Relaxed structures from a DFT study of the aqueous equilibrium [Pb(H2O)6]²⁺ + C6H5O7³⁻ ⇌ [Pb(C6H5O7)(H2O)2]⁻ + 4 H2O; ligand, in any protonation state: citrate

They can include metastable forms and fragments. Learned potentials proposed many of the starting structures.

A dissolved species (6 C, 7 H, 8 O and 1 Pb atoms, charge -1, singlet), relaxed in B3LYP-D4 in a continuum of water:
22
pbc="F F F"
Pb -1.31 -1.625 -1.931
O -1.018 0.198 -0.381
C 0.371 0.426 -0.084
C 0.909 1.438 -1.099
C 0.822 1.071 -2.586
O 0.197 0.018 -2.958
O 1.376 1.853 -3.389
C 0.456 0.98 1.353
C -0.235 0.089 2.395
O 0.279 -0.048 3.522
O -1.347 -0.446 2.038
C 1.201 -0.895 -0.171
O 0.642 -1.931 -0.676
O 2.369 -0.872 0.246
H 0.354 2.382 -0.971
H 1.961 1.661 -0.87
H -0.057 1.957 1.371
H 1.502 1.146 1.632
O -2.123 -2.642 0.429
H -1.417 -0.076 0.51
H -3.089 -2.688 0.503
H -1.845 -1.999 1.117

A dissolved species (6 C, 9 H, 9 O and 1 Pb atoms, charge -1, singlet), relaxed in B3LYP-D4 in a continuum of water:
25
pbc="F F F"
Pb -2.148 -0.406 1.112
O 0.29 -0.765 0.95
C 0.8 -0.325 -0.316
C 0.727 -1.506 -1.287
C -0.648 -2.136 -1.544
O -0.692 -3.047 -2.401
O -1.677 -1.734 -0.902
C 2.259 0.129 -0.106
C 2.415 1.209 0.975
O 3.26 2.114 0.816
O 1.672 1.091 2.014
C -0.026 0.875 -0.881
O -1.116 1.191 -0.292
O 0.418 1.462 -1.882
H 1.379 -2.308 -0.904
H 1.141 -1.206 -2.261
H 2.689 0.479 -1.051
H 2.842 -0.747 0.225
O -1.048 1.564 2.72
O -4.028 0.562 -0.545
H 0.726 -0.15 1.617
H -1.095 1.334 3.661
H -0.091 1.549 2.505
H -4.532 -0.166 -0.943
H -3.517 0.938 -1.281

A dissolved species (6 C, 11 H, 10 O and 1 Pb atoms, charge -1, singlet), relaxed in B3LYP-D4 in a continuum of water:
28
pbc="F F F"
Pb 0.769 -1.901 -2.039
O -0.468 -0.566 1.586
C -0.65 0.623 0.816
C 0.724 1.32 0.71
C 1.751 0.466 -0.021
O 1.492 0.223 -1.256
O 2.757 0.021 0.571
C -1.651 1.546 1.538
C -3.006 0.892 1.844
O -4.026 1.622 1.87
O -3.007 -0.358 2.089
C -1.187 0.277 -0.611
O -1.253 -0.951 -0.938
O -1.503 1.223 -1.367
H 1.073 1.55 1.725
H 0.597 2.261 0.155
H -1.803 2.466 0.96
H -1.209 1.836 2.507
O -0.426 0.002 -3.692
O 0.671 -2.673 0.368
O 3.32 -2.186 -1.047
H -1.391 -0.799 1.886
H 0.245 0.597 -4.061
H -0.878 0.533 -2.995
H 1.56 -2.763 0.747
H 0.245 -1.91 0.851
H 3.963 -1.961 -1.737
H 3.291 -1.392 -0.458

A dissolved species (6 C, 5 H, 7 O and 1 Pb atoms, charge -1, singlet), relaxed in B3LYP-D4 in a continuum of water:
19
pbc="F F F"
Pb -1.337 1.279 2.589
O -1.252 -0.19 0.699
C -0.024 -0.018 -0.03
C 1.077 -0.842 0.651
C 1.479 -0.522 2.093
O 0.686 0.134 2.866
O 2.573 -0.964 2.488
C -0.251 -0.53 -1.464
C -1.476 0.078 -2.16
O -2.473 0.371 -1.413
O -1.458 0.223 -3.401
C 0.388 1.489 -0.055
O 1.231 1.86 -0.883
O -0.153 2.264 0.814
H 1.986 -0.8 0.034
H 0.749 -1.895 0.653
H -0.422 -1.619 -1.413
H 0.646 -0.365 -2.071
H -1.97 0.048 0.004

A dissolved species with 12 outer waters (6 C, 33 H, 21 O and 1 Pb atoms, charge -1, singlet), relaxed in B3LYP-D4 in a continuum of water:
61
pbc="F F F"
Pb -1.713 -1.163 1.506
O 0.896 -1.457 1.318
C 1.392 -0.873 0.109
C 1.392 -1.939 -0.989
C 0.059 -2.578 -1.367
O 0.091 -3.405 -2.318
O -1.005 -2.27 -0.748
C 2.834 -0.376 0.353
C 2.936 0.616 1.51
O 3.688 1.618 1.398
O 2.238 0.363 2.545
C 0.494 0.329 -0.309
O -0.575 0.539 0.338
O 0.873 1.046 -1.264
H 2.068 -2.754 -0.685
H 1.819 -1.51 -1.907
H 3.246 0.062 -0.562
H 3.45 -1.252 0.616
O -2.374 1.006 2.751
O -3.581 -0.299 0.037
H 1.274 -0.89 2.051
H -1.918 1.037 3.628
H -2.037 1.81 2.292
H -3.705 -1.01 -0.635
H -3.369 0.523 -0.477
O -3.13 1.931 -1.461
H -3.855 2.569 -1.382
H -2.302 2.458 -1.309
O 3.09 2.813 -1.085
H 3.443 2.472 -0.236
H 2.33 2.219 -1.246
O -2.124 -3.577 -3.919
H -1.332 -3.587 -3.324
H -2.815 -3.19 -3.345
O 0.604 -4.209 1.723
H 0.105 -4.506 0.949
H 0.75 -3.252 1.563
O -3.515 -2.482 -1.671
H -3.976 -3.225 -1.252
H -2.575 -2.539 -1.347
O -0.888 1.275 5.061
H -1.303 1.848 5.724
H -0.207 1.838 4.623
O -1.12 3.311 1.756
H -1.489 4.132 2.116
H -0.333 3.105 2.326
O -1.069 -2.055 -5.925
H -1.548 -2.548 -5.21
H -1.314 -1.127 -5.797
O 0.902 2.559 3.413
H 1.667 3.176 3.466
H 1.333 1.724 3.101
O 1.416 -2.635 -4.668
H 0.613 -2.383 -5.173
H 1.056 -2.927 -3.802
O 3.379 3.77 3.064
H 3.553 2.967 2.508
H 3.995 3.699 3.809
O -0.79 3.3 -1.023
H -0.843 3.362 -0.042
H -0.179 2.542 -1.179

A dissolved species with 12 outer waters (6 C, 31 H, 20 O and 1 Pb atoms, charge -1, singlet), relaxed in B3LYP-D4 in a continuum of water:
58
pbc="F F F"
Pb -1.162 -0.771 -2.895
O -1.841 1.05 -1.243
C -0.734 1.868 -0.838
C -0.503 2.925 -1.937
C -0.068 2.333 -3.279
O -0.844 1.513 -3.867
O 1.047 2.678 -3.754
C -1.064 2.509 0.515
C -1.324 1.471 1.605
O -1 1.735 2.795
O -1.886 0.385 1.258
C 0.551 0.996 -0.728
O 0.678 0.073 -1.602
O 1.396 1.25 0.147
H -1.456 3.458 -2.084
H 0.251 3.642 -1.59
H -1.983 3.107 0.402
H -0.262 3.187 0.827
O -1.177 -1.973 -0.399
H -2.13 0.596 -0.408
H -1.71 -2.685 0.027
H -1.248 -1.218 0.214
O 3.11 3.456 -2.114
H 3.757 3.864 -2.707
H 2.355 3.21 -2.7
O 1.31 -3.049 0.224
H 0.445 -2.674 -0.065
H 1.675 -2.337 0.812
O 0.567 3.874 3.472
H 0 3.109 3.209
H 0.912 3.634 4.344
O -2.139 -1.727 2.999
H -2.243 -2.529 2.443
H -2.103 -0.974 2.36
O 0.928 -1.537 -4.225
H 1.333 -0.737 -4.652
H 1.569 -1.793 -3.52
O 0.338 -0.631 3.743
H -0.022 0.255 3.532
H -0.431 -1.215 3.558
O 2.197 -0.943 1.72
H 1.547 -0.847 2.458
H 2.002 -0.187 1.125
O 2.069 0.697 -5.324
H 1.681 1.46 -4.823
H 1.797 0.837 -6.244
O 2.581 -1.824 -1.992
H 2.048 -1.025 -1.77
H 2.271 -2.461 -1.314
O 0.162 -5.074 1.643
H 0.674 -4.358 1.183
H 0.421 -5.013 2.575
O -2.757 0.597 4.694
H -2.142 1.029 4.06
H -2.766 -0.327 4.387
O -2.26 -3.907 1.224
H -1.438 -4.433 1.407
H -2.978 -4.548 1.114

A dissolved species with 12 outer waters (6 C, 37 H, 23 O and 1 Pb atoms, charge -1, singlet), relaxed in B3LYP-D4 in a continuum of water:
67
pbc="F F F"
Pb -0.758 0.032 1.535
O 1.669 -0.542 1.27
C 2.238 -0.073 0.039
C 2.218 -1.255 -0.927
C 0.808 -1.783 -1.18
O 0.688 -2.879 -1.804
O -0.183 -1.113 -0.774
C 3.658 0.465 0.334
C 3.571 1.558 1.405
O 3.893 2.742 1.122
O 3.11 1.203 2.535
C 1.415 1.107 -0.554
O 0.501 1.612 0.171
O 1.722 1.517 -1.691
H 2.836 -2.072 -0.528
H 2.649 -0.969 -1.899
H 4.111 0.848 -0.587
H 4.269 -0.366 0.719
O 0.437 1.538 3.343
O -2.368 2.343 1.09
H 2.14 -0.059 2.002
H 0.388 1.138 4.225
H 1.397 1.563 3.127
H -2.504 2.125 0.128
H -1.712 3.069 1.124
O -0.563 -2.611 2.199
H -1.402 -2.746 2.699
H -0.683 -3.158 1.388
O -2.855 -1.269 -1.179
H -1.884 -1.319 -1.005
H -3.293 -1.401 -0.308
O 2.154 4.557 2.32
H 2.004 4.247 3.226
H 2.808 3.919 1.945
O -2.795 1.525 -1.452
H -2.008 1.663 -2.037
H -2.871 0.546 -1.371
O -0.647 1.84 -3.135
H 0.2 1.8 -2.637
H -0.666 1.014 -3.674
O -1.643 -2.721 -3.354
H -0.834 -2.863 -2.81
H -2.292 -2.377 -2.709
O 2.882 -4.156 -2.827
H 2.088 -3.697 -2.457
H 2.521 -4.863 -3.382
O -1.049 -4.222 -0.056
H -0.481 -3.827 -0.755
H -1.952 -3.988 -0.32
O -0.727 -0.476 -4.665
H -1.101 -1.279 -4.222
H -1.258 -0.36 -5.468
O -4.168 0.934 2.549
H -3.839 0.82 3.454
H -3.51 1.523 2.108
O -0.167 4.154 0.749
H 0.566 4.371 1.367
H 0.117 3.288 0.375
O -4.16 -1.476 1.298
H -4.189 -0.578 1.725
H -5.086 -1.708 1.131
O 4.639 3.558 -1.38
H 4.382 3.237 -0.481
H 5.371 4.171 -1.221
O -3.056 -2.94 3.348
H -3.225 -2.446 4.164
H -3.52 -2.431 2.639
